Relaxed surfaces of NaAlS2 (Pbca)

Miller indices refer to the conventional cell with roughly a = 6.3 Å, b = 12.6 Å, c = 18.0 Å. A slab's termination, or an adsorbate's site, needn't be the most stable one. Unless it was free, the lattice is the bulk crystal's, which may come from another functional.

A (001) slab (16 Al, 16 Na and 32 S atoms), relaxed in r2SCAN+rVV10:
64
Lattice="6.2957 0 0 0 12.7097 0 0 0 30.347" pbc="T T F"
S 2.634 0.123 7.219
S 0.514 6.478 7.219
Na 1.604 3.945 7.602
Na 1.544 10.3 7.602
Al 4.504 0.341 8.14
S 5.867 2.089 8.075
Al 4.94 6.696 8.14
S 3.577 8.444 8.075
S 3.778 5.087 9.154
S 5.666 11.442 9.154
Na 1.479 0.414 9.701
Al 5.03 3.305 9.736
Na 1.669 6.769 9.701
Al 4.414 9.66 9.736
S 3.574 1.981 10.835
S 0.449 4.273 10.849
S 5.87 8.335 10.835
S 2.699 10.628 10.849
Na 4.758 5.934 11.856
Na 4.685 12.289 11.856
Al 1.829 2.895 11.966
Al 1.319 9.249 11.966
S 0.564 1.094 12.466
S 2.584 7.449 12.466
S 2.592 3.995 13.769
S 0.555 10.35 13.769
Na 5.095 2.657 14.052
Al 1.819 6.098 14.108
Na 4.349 9.012 14.052
Al 1.329 12.452 14.108
S 3.513 0.254 14.272
S 5.931 6.609 14.272
S 0.365 0.254 16.075
S 2.783 6.609 16.075
Al 4.966 6.098 16.239
Al 4.477 12.452 16.239
Na 1.947 2.657 16.295
Na 1.201 9.012 16.295
S 5.74 3.995 16.578
S 3.703 10.35 16.578
S 3.712 1.094 17.881
S 5.731 7.449 17.881
Al 4.977 2.895 18.381
Al 4.467 9.249 18.381
Na 1.61 5.934 18.491
Na 1.537 12.289 18.491
S 0.426 1.981 19.512
S 3.596 4.273 19.498
S 2.722 8.335 19.512
S 5.847 10.628 19.498
Na 4.626 0.414 20.646
Al 1.882 3.305 20.611
Na 4.817 6.769 20.646
Al 1.266 9.66 20.611
S 0.63 5.087 21.193
S 2.518 11.442 21.193
Al 1.356 0.341 22.207
Al 1.792 6.696 22.207
S 2.719 2.089 22.272
S 0.429 8.444 22.272
Na 4.752 3.945 22.745
Na 4.692 10.3 22.745
S 5.782 0.123 23.128
S 3.661 6.478 23.128

A (011) slab (32 Al, 32 Na and 64 S atoms), relaxed in r2SCAN+rVV10 with the first 73 atoms held:
128
Lattice="6.2957 0 0 0 21.5398 0 0 0 34.8956" pbc="T T F"
S 3.719 4.92 11.711
Al 4.522 7.031 11.794
S 5.968 13.811 11.845
S 0.413 17.933 11.803
S 0.328 2.939 11.919
Al 1.372 12.326 11.893
S 0.651 10.215 12.094
Na 5.064 21.12 12.541
Na 1.509 15.603 12.83
Na 1.509 5.124 13.229
Na 4.38 10.825 13.191
S 2.497 0.44 13.456
S 3.719 16.987 13.486
S 3.799 8.018 13.699
S 2.576 13.011 13.669
Na 4.787 3.334 13.926
Na 1.916 19.172 13.964
Na 4.787 14.395 14.325
Na 1.232 8.878 14.614
S 5.645 19.783 15.061
S 5.968 5.519 15.235
S 0.328 16.187 15.31
Al 4.923 17.672 15.262
Al 1.773 1.427 15.36
S 2.576 3.538 15.444
S 5.882 12.065 15.351
Al 4.52 7.186 15.65
Al 1.773 12.449 15.706
S 5.882 1.648 15.834
S 2.734 10.56 16.451
Al 1.372 5.022 16.636
Al 4.921 21.298 16.58
S 5.724 8.669 16.842
S 2.734 0.143 16.934
Al 4.921 10.781 16.925
Al 1.776 16.075 17.024
S 3.476 17.561 16.976
S 2.82 6.689 17.05
S 2.497 13.964 17.224
Na 4.38 3.33 17.671
Na 1.639 19.353 17.961
Na 5.064 14.575 18.321
Na 1.639 8.874 18.359
S 0.651 4.19 18.586
S 5.724 20.737 18.617
S 5.645 11.767 18.83
S 0.572 16.76 18.799
Na 1.232 1.382 19.095
Na 4.657 7.083 19.057
Na 4.657 18.144 19.455
Na 1.916 12.627 19.745
S 3.799 1.993 20.192
S 3.476 9.269 20.366
S 2.82 19.937 20.441
Al 4.52 21.422 20.392
Al 1.374 5.177 20.491
S 3.561 15.814 20.482
S 0.572 7.288 20.575
Al 4.923 10.935 20.78
Al 1.374 16.199 20.836
S 3.561 5.397 20.965
S 0.413 14.31 21.582
Al 4.522 3.508 21.711
Al 1.776 8.772 21.767
S 3.719 12.419 21.972
S 0.413 3.893 22.065
Al 4.522 14.53 22.056
S 5.968 21.31 22.106
S 0.328 10.438 22.181
Al 1.372 19.825 22.155
S 0.651 17.714 22.355
Na 5.064 7.08 22.802
Na 1.509 1.563 23.092
Na 1.41 11.766 7.991
Na 4.236 17.676 8.147
S 0.744 18.326 8.124
S 5.625 13.446 8.178
S 0.663 9.188 8.398
Na 1.098 1.97 8.453
S 5.795 4.135 8.491
Na 5.43 6.951 8.553
Na 4.552 21.166 8.995
Na 0.892 15.621 9.171
Na 4.887 10.6 9.389
Na 1.736 5.019 9.859
S 3.401 1.879 10.014
Al 4.587 13.831 10.043
S 3.648 15.911 10.111
Al 1.288 19.117 10.082
S 3.54 8.246 10.187
S 2.891 12.321 10.222
S 0.596 21.334 10.255
Al 4.973 3.526 10.435
Al 1.332 8.77 10.444
S 3.519 19.355 10.622
S 0.412 6.873 11.362
Al 1.778 1.272 11.505
Al 4.518 17.492 11.467
Na 4.317 18.33 23.134
Na 1.467 12.57 23.406
S 2.527 8.005 23.746
S 3.701 2.981 23.779
S 2.63 20.503 23.861
S 3.912 15.531 23.998
Na 4.832 10.889 24.23
Na 4.748 0.401 24.698
Na 2.044 5.263 24.748
Na 1.408 16.343 24.964
S 5.664 5.821 25.231
S 0.25 2.24 25.636
Al 4.863 3.745 25.56
S 6.005 13.043 25.575
Al 1.771 8.935 25.696
S 2.639 11.039 25.732
S 5.981 19.781 25.791
Al 4.616 14.782 26.04
Al 1.93 20.048 25.963
S 5.909 9.275 26.177
Al 4.679 7.49 26.265
Al 1.676 12.823 26.504
Al 2.158 2.116 26.693
S 2.748 18.117 26.74
Al 4.912 18.105 26.667
S 2.709 7.503 27.146
S 5.925 16.253 27.114
S 2.892 0.147 27.171
S 3.337 3.872 27.185
S 2.834 14.413 27.358

A (102) slab (48 Al, 48 Na and 96 S atoms), relaxed in r2SCAN+rVV10 with the first 78 atoms held:
192
Lattice="12.7097 0 0 0 21.4703 0 0 0 29.6374" pbc="T T F"
Na 12.463 8.757 11.862
Na 6.602 19.492 11.862
Na 2.775 2.925 12.029
Na 6.108 8.68 11.967
Na 3.58 13.661 12.029
Na 0.247 19.415 11.967
S 10.376 5.746 12.509
S 8.689 16.481 12.509
S 1.099 0.667 12.62
S 5.255 11.402 12.62
S 6.654 2.668 12.853
Al 12.496 5.057 12.903
S 12.411 13.403 12.853
Al 6.569 15.792 12.903
Al 9.773 10.532 12.979
Al 9.292 21.267 12.979
Al 6.141 4.823 13.227
S 1.099 6.869 13.224
Al 0.214 15.558 13.227
S 5.255 17.604 13.224
Al 3.418 10.296 13.305
Al 2.937 21.031 13.305
S 10.376 1.696 13.463
S 8.455 8.791 13.505
S 8.689 12.431 13.463
S 10.61 19.526 13.505
S 4.021 4.664 14.004
S 4.255 8.304 13.963
S 2.334 15.399 14.004
S 2.1 19.039 13.963
Al 12.496 1.537 14.241
Al 9.292 6.799 14.162
S 11.61 10.226 14.244
Al 6.569 12.272 14.241
Al 9.773 17.535 14.162
S 7.454 20.962 14.244
Al 2.937 6.563 14.489
Al 3.418 17.298 14.489
Al 6.141 1.303 14.564
S 0.299 3.692 14.615
Al 0.214 12.038 14.564
S 6.056 14.427 14.615
S 7.454 5.693 14.848
S 11.61 16.428 14.848
S 4.021 0.614 14.958
S 2.334 11.349 14.958
Na 9.13 3.434 15.439
Na 9.935 14.17 15.439
Na 6.602 8.415 15.5
Na 12.463 19.15 15.5
Na 0.247 8.338 15.606
Na 6.108 19.073 15.606
Na 2.775 3.033 15.993
S 10.61 6.843 15.981
Na 3.58 13.769 15.993
S 8.455 17.578 15.981
S 0.299 0.337 16.072
S 6.056 11.072 16.072
S 6.654 2.331 16.495
S 12.411 13.066 16.495
S 2.1 6.56 16.586
Na 9.935 10.369 16.574
S 4.255 17.295 16.586
Na 9.13 21.105 16.574
Na 12.463 5.064 16.961
Na 6.602 15.8 16.961
Na 6.108 4.988 17.067
Na 3.58 9.968 17.128
Na 0.247 15.723 17.067
Na 2.775 20.703 17.128
S 10.376 2.054 17.609
S 8.689 12.789 17.609
S 5.255 7.71 17.719
S 1.099 18.445 17.719
Al 12.496 1.365 18.003
S 12.411 9.711 17.952
Al 6.569 12.1 18.003
S 6.654 20.446 17.952
S 1.273 4.519 7.426
S 5.082 15.255 7.426
S 10.406 9.104 7.504
S 8.658 19.839 7.504
S 6.593 6.279 7.691
S 12.471 17.014 7.691
S 10.717 1.528 8.129
S 1.131 10.641 8.131
S 8.347 12.263 8.129
S 5.224 21.377 8.131
Al 9.568 3.337 8.349
S 10.438 5.306 8.326
Al 9.497 14.072 8.349
S 8.627 16.042 8.326
Al 12.381 9.061 8.405
Al 6.683 19.796 8.405
Al 2.494 3.224 8.64
Al 3.861 13.959 8.64
Al 6.017 8.071 8.737
Al 0.338 18.807 8.737
S 1.962 1.114 8.763
S 4.393 11.849 8.763
Al 9.358 10.414 8.945
Al 9.706 21.149 8.945
Al 12.581 5.218 9.002
Al 6.483 15.953 9.002
S 7.542 3.108 9.073
S 11.522 13.843 9.073
Al 6.21 4.907 9.395
S 3.977 8.305 9.424
Al 0.144 15.642 9.395
S 2.378 19.041 9.424
Al 2.917 10.302 9.471
Al 3.438 21.037 9.471
S 0.303 7.355 9.622
S 6.051 18.09 9.622
S 7.474 9.372 9.727
S 11.59 20.107 9.727
S 4.184 3.942 9.882
S 2.171 14.677 9.882
Na 9.291 7.138 10.089
Na 9.774 17.873 10.089
Na 12.437 1.344 10.326
Na 6.627 12.079 10.326
Na 6.047 1.41 10.437
Na 0.308 12.145 10.437
Na 2.686 6.335 10.838
S 10.599 10.564 10.844
Na 3.669 17.07 10.838
S 8.465 21.299 10.844
S 0.382 4.055 10.916
S 5.973 14.79 10.916
S 6.687 5.96 11.341
S 12.377 16.695 11.341
S 2.035 10.409 11.551
S 4.32 21.144 11.551
Na 8.996 3.448 11.655
Na 10.068 14.183 11.655
Al 9.749 6.777 18.036
Al 9.315 17.512 18.036
Al 6.174 1.149 18.348
S 1.165 3.117 18.319
Al 0.181 11.884 18.348
S 5.19 13.852 18.319
Al 3.412 6.597 18.39
Al 2.943 17.332 18.39
S 8.464 5.019 18.465
S 8.669 8.665 18.521
S 10.6 15.754 18.465
S 10.395 19.4 18.521
S 4.279 4.594 19.03
S 2.076 15.33 19.03
S 11.657 6.448 19.166
S 7.408 17.183 19.166
S 4.066 0.935 19.258
S 2.289 11.67 19.258
Al 9.444 3.173 19.378
Al 6.603 8.434 19.428
Al 9.62 13.908 19.378
Al 12.461 19.169 19.428
Al 2.943 2.871 19.719
Al 0.042 8.328 19.732
S 6.192 10.695 19.748
Al 3.412 13.606 19.719
Al 6.313 19.063 19.732
S 0.163 21.43 19.748
S 7.471 2.063 20
S 11.593 12.798 20
S 2.2 7.521 20.073
Na 10.103 10.411 20.143
S 4.154 18.256 20.073
Na 8.961 21.146 20.143
Na 6.693 4.851 20.475
Na 12.372 15.586 20.475
Na 0.366 4.683 20.556
Na 5.989 15.418 20.556
Na 3.951 9.494 20.744
Na 2.404 20.229 20.744
S 10.561 3.553 21.231
S 8.504 14.288 21.231
S 6.112 7.426 21.317
S 0.243 18.161 21.317
Na 10.223 6.534 21.473
Na 8.841 17.269 21.473
Na 5.774 0.619 21.594
Na 3.704 5.735 21.612
Na 0.58 11.354 21.594
Na 2.651 16.47 21.612
Na 12.634 1.848 21.715
S 11.95 9.003 21.658
Na 6.431 12.583 21.715
S 7.115 19.738 21.658
S 2.392 3.192 21.822
S 3.963 13.927 21.822

A (010) slab (16 Al, 16 Na and 32 S atoms), relaxed in r2SCAN+rVV10 with the first 24 atoms held:
64
Lattice="6.2957 0 0 0 17.3904 0 0 0 28.023" pbc="T T F"
S 3.799 2.987 11.678
S 0.651 5.708 11.678
S 5.968 0.063 11.912
S 2.82 8.632 11.912
S 5.724 10.354 12.912
S 2.576 15.731 12.912
S 2.734 12.111 13.712
S 5.882 13.975 13.712
Na 1.509 0.929 13.765
Al 4.522 3.314 13.798
Al 1.374 5.381 13.798
Na 4.657 7.767 13.765
Al 4.921 12.009 14.225
Al 1.773 14.076 14.225
S 0.413 3.416 14.311
S 3.561 5.279 14.311
Na 1.639 9.624 14.258
Na 4.787 16.462 14.258
S 3.719 1.659 15.111
S 0.572 7.036 15.111
S 3.476 8.758 16.111
S 0.328 17.327 16.111
S 5.645 11.682 16.345
S 2.497 14.403 16.345
Na 3.568 9.464 8.193
Na 0.42 16.621 8.193
S 2.178 3.392 8.53
S 5.326 5.303 8.53
S 5.384 1.642 8.778
S 2.237 7.054 8.778
Al 4.277 3.501 9.199
Al 1.129 5.194 9.199
S 5.811 8.934 9.819
S 3.558 11.651 9.837
S 0.41 14.434 9.837
S 2.663 17.152 9.819
Al 4.371 0.916 10.633
Al 1.223 7.779 10.633
Na 1.161 2.1 10.668
Na 4.309 6.595 10.668
Na 1.079 11.953 10.978
Na 4.227 14.133 10.978
Al 4.371 10.122 11.123
Al 1.223 15.964 11.123
Al 5.073 1.426 16.9
Al 1.925 7.269 16.9
Na 2.069 3.258 17.045
Na 5.217 5.437 17.045
Al 5.073 9.611 17.39
Na 1.987 10.795 17.355
Na 5.135 15.29 17.355
Al 1.925 16.474 17.39
S 3.633 0.238 18.204
S 5.886 2.956 18.186
S 2.738 5.739 18.186
S 0.485 8.457 18.204
Al 5.166 12.197 18.824
Al 2.019 13.889 18.824
S 4.059 10.337 19.245
S 0.911 15.749 19.245
S 0.97 12.087 19.493
S 4.118 13.998 19.493
Na 5.876 0.769 19.83
Na 2.728 7.926 19.83

A (012) slab (32 Al, 32 Na and 64 S atoms), relaxed in r2SCAN+rVV10 with the first 50 atoms held:
128
Lattice="6.2957 0 0 0 30.7989 0 0 0 28.781" pbc="T T F"
S 5.882 18.804 11.659
Na 1.639 26.545 11.691
S 5.724 28.069 11.848
Al 1.773 19.285 11.864
Al 1.776 23.143 11.899
S 3.561 3.898 11.996
Na 1.509 11.553 11.969
Na 1.232 15.553 12.025
S 3.799 0.431 12.401
S 2.497 21.219 12.791
Na 5.064 6.096 13.168
Na 4.787 10.097 13.223
S 2.734 17.752 13.196
Al 4.522 2.365 13.329
S 0.572 24.38 13.345
Al 4.52 29.306 13.294
S 0.413 2.846 13.534
Na 4.657 25.904 13.502
Al 4.52 14.303 13.565
Al 4.921 18.118 13.57
Na 5.064 22.16 13.622
S 2.497 7.212 13.744
S 5.968 12.594 13.73
S 2.82 27.922 13.834
S 5.724 16.099 14.195
S 2.576 10.796 14.586
S 5.968 29.772 14.947
S 5.645 19.683 15.037
S 2.82 14.301 15.051
Na 1.916 4.734 15.159
Al 1.773 8.777 15.211
Al 1.372 12.592 15.216
S 3.561 24.049 15.247
Na 1.509 0.991 15.279
S 3.719 2.515 15.436
Al 1.374 24.529 15.452
Al 1.372 28.388 15.487
S 5.882 9.143 15.585
Na 1.639 16.798 15.558
Na 1.916 20.798 15.613
S 5.645 5.676 15.99
S 0.651 26.464 16.38
Na 4.38 11.341 16.756
Na 4.657 15.342 16.812
S 0.413 22.997 16.785
Al 4.923 3.752 16.882
Al 4.921 7.61 16.917
S 2.576 29.625 16.933
Na 4.787 0.35 17.09
S 2.734 8.091 17.123
S 2.812 0.42 7.492
S 2.718 4.112 7.655
S 5.701 19.006 7.819
S 5.919 8.518 7.941
S 3.564 13.905 8.071
Na 1.467 21.078 8.088
S 3.736 22.817 8.146
Na 1.369 6.448 8.235
Al 1.971 2.286 8.336
Na 4.108 16.755 8.32
S 5.894 29.491 8.378
Al 1.754 29.604 8.507
Na 1.932 24.736 8.648
Na 1.742 9.946 8.749
S 5.792 25.896 8.944
Al 1.709 14.162 9.168
Al 0.5 18.117 9.407
Na 4.456 5.034 9.532
S 0.372 15.872 9.48
S 0.448 12.429 9.575
Al 4.841 23.944 9.641
Na 4.617 0.752 9.702
Na 4.614 20.702 9.673
Al 5.06 27.842 9.681
S 2.79 28.118 9.711
Al 5.022 8.946 9.847
S 2.523 18.932 9.782
Al 4.549 12.872 9.871
S 3.323 7.422 10.103
S 0.803 1.898 10.178
S 0.315 22.617 10.26
S 3.784 10.83 10.399
S 0.487 5.527 10.992
S 3.459 24.545 11.365
S 3.647 14.255 11.457
Al 1.366 3.58 11.633
Al 1.705 7.356 11.624
S 0.245 9.031 11.575
Na 1.129 30.404 12.026
Na 4.277 27.29 16.755
Al 4.514 23.315 17.148
S 3.393 17.864 17.206
Al 4.853 19.539 17.157
S 0.499 12.639 17.324
S 0.311 2.35 17.416
S 3.634 21.368 17.789
S 0.636 16.064 18.382
S 3.463 4.277 18.521
S 3.951 24.997 18.603
S 0.175 19.472 18.678
Al 1.401 14.023 18.91
Al 1.875 17.948 18.934
S 5.671 7.963 18.999
Al 1.693 2.95 19.14
Na 1.466 6.192 19.108
Na 1.469 26.143 19.079
S 5.938 29.576 19.07
Al 1.912 29.852 19.1
S 3.595 14.465 19.206
Na 1.308 21.861 19.249
S 3.52 11.022 19.301
Al 3.648 8.778 19.374
Al 4.857 12.732 19.613
S 2.644 0.999 19.837
Na 4.89 16.949 20.032
Na 5.08 2.159 20.133
Al 4.902 28.089 20.274
Al 5.119 24.608 20.445
S 2.746 28.202 20.403
Na 0.96 10.14 20.461
Na 4.517 20.446 20.546
S 0.588 4.078 20.635
Na 4.615 5.816 20.693
S 0.416 12.99 20.71
S 2.771 18.377 20.84
S 2.554 7.889 20.962
S 5.866 22.783 21.126
S 5.959 26.474 21.289

A (101) slab (32 Al, 32 Na and 64 S atoms), relaxed in r2SCAN+rVV10 with the first 50 atoms held:
128
Lattice="12.7097 0 0 0 18.495 0 0 0 27.4151" pbc="T T F"
S 6.056 2.68 11.454
Na 9.13 9.639 11.496
Al 6.569 0.505 11.688
S 10.376 12.25 11.823
S 8.455 6.085 11.898
S 8.455 15.451 11.941
Al 0.214 0.369 12.063
Na 2.775 9.406 12.139
S 1.099 13.526 12.2
Na 9.935 2.66 12.317
S 11.61 17.035 12.255
Al 12.496 11.696 12.392
S 4.255 15.109 12.515
S 4.255 5.981 12.558
S 2.334 18.311 12.632
Al 6.141 11.56 12.767
Na 3.58 2.427 12.96
S 6.654 9.385 13.002
Al 9.292 13.718 13.122
Na 6.602 4.646 13.33
S 1.099 7.398 13.33
Na 0.247 4.602 13.453
Al 2.937 13.581 13.501
S 12.411 1.89 13.636
S 4.021 11.622 13.559
S 6.056 18.351 13.779
Al 9.292 6.661 13.914
S 10.376 8.62 13.857
Na 6.602 15.64 13.962
S 7.454 12.843 14.085
Na 0.247 15.595 14.085
Al 2.937 6.523 14.294
S 0.299 10.856 14.413
Na 9.935 17.815 14.455
Al 12.496 8.681 14.648
S 8.689 1.931 14.783
S 10.61 5.132 14.901
S 10.61 14.261 14.858
Al 6.141 8.545 15.023
Na 3.58 17.582 15.098
S 5.255 3.207 15.16
S 7.454 6.716 15.215
Na 9.13 10.836 15.277
Al 6.569 1.377 15.352
S 2.1 4.79 15.474
S 2.1 14.156 15.517
S 4.021 7.992 15.592
Al 0.214 1.241 15.727
Na 2.775 10.603 15.92
S 12.411 17.561 15.962
S 0.591 9.471 7.382
Na 0.07 6.451 7.54
S 12.294 3.792 7.65
Na 0.031 17.413 8.324
S 9.839 10.841 8.367
Al 8.967 8.902 8.514
S 12.592 13.064 8.464
Al 12.146 10.976 8.612
Na 10.19 1.76 8.687
S 6.763 8.721 8.728
S 8.508 4.007 8.803
S 10.316 16.345 8.872
S 10.326 7.272 8.962
Na 9.974 13.626 9.149
S 5.134 5.467 9.155
Al 1.793 9.179 9.177
S 2.203 16.244 9.498
Al 5.719 10.448 9.598
Na 2.326 13.432 9.588
Al 0.18 3.437 9.673
S 1.922 7.025 9.667
S 3.542 10.569 9.679
Na 2.848 0.925 9.759
Al 6.582 3.996 9.82
S 12.616 1.166 9.986
Al 9.678 5.4 10.098
S 5.221 17.81 10.323
Na 12.49 15.134 10.359
Na 6.181 15.176 10.444
Al 3.347 5.473 10.541
S 6.678 12.108 10.614
S 2.21 3.578 10.733
S 0.145 10.075 10.728
Al 9.792 17 10.878
S 8.734 0.498 11.028
S 11.498 4.605 11.103
Na 6.14 7.308 11.099
Na 12.23 7.335 11.121
Al 3.367 16.81 11.264
Al 9.722 3.432 16.151
Na 5.875 12.907 16.294
Na 12.495 12.934 16.316
S 5.143 15.636 16.312
S 2.379 1.249 16.387
Al 3.437 3.242 16.537
S 6.5 10.167 16.687
S 8.565 16.663 16.683
S 0.323 8.134 16.801
Al 9.702 14.768 16.874
Na 12.536 5.066 16.971
S 11.576 2.432 17.092
Na 6.135 5.108 17.056
Al 3.323 14.841 17.317
S 6.261 0.581 17.429
Al 0.227 16.246 17.596
Na 9.202 0.822 17.656
S 9.897 9.672 17.736
S 8.276 13.217 17.748
Al 6.535 16.804 17.742
Na 8.68 6.81 17.828
Al 12.074 9.794 17.817
S 8.558 3.998 17.917
Al 8.148 11.062 18.238
Na 3.619 6.616 18.266
S 11.489 14.775 18.26
S 3.961 3.896 18.543
S 3.971 12.969 18.453
S 2.153 16.235 18.613
S 0.408 11.521 18.687
Na 3.835 18.482 18.728
Al 5.791 9.266 18.803
Al 2.612 11.339 18.901
S 6.238 7.178 18.952
S 3.484 9.4 19.049
Na 6.386 2.828 19.091
S 5.939 16.449 19.765
Na 6.425 13.791 19.875
S 6.946 10.771 20.034
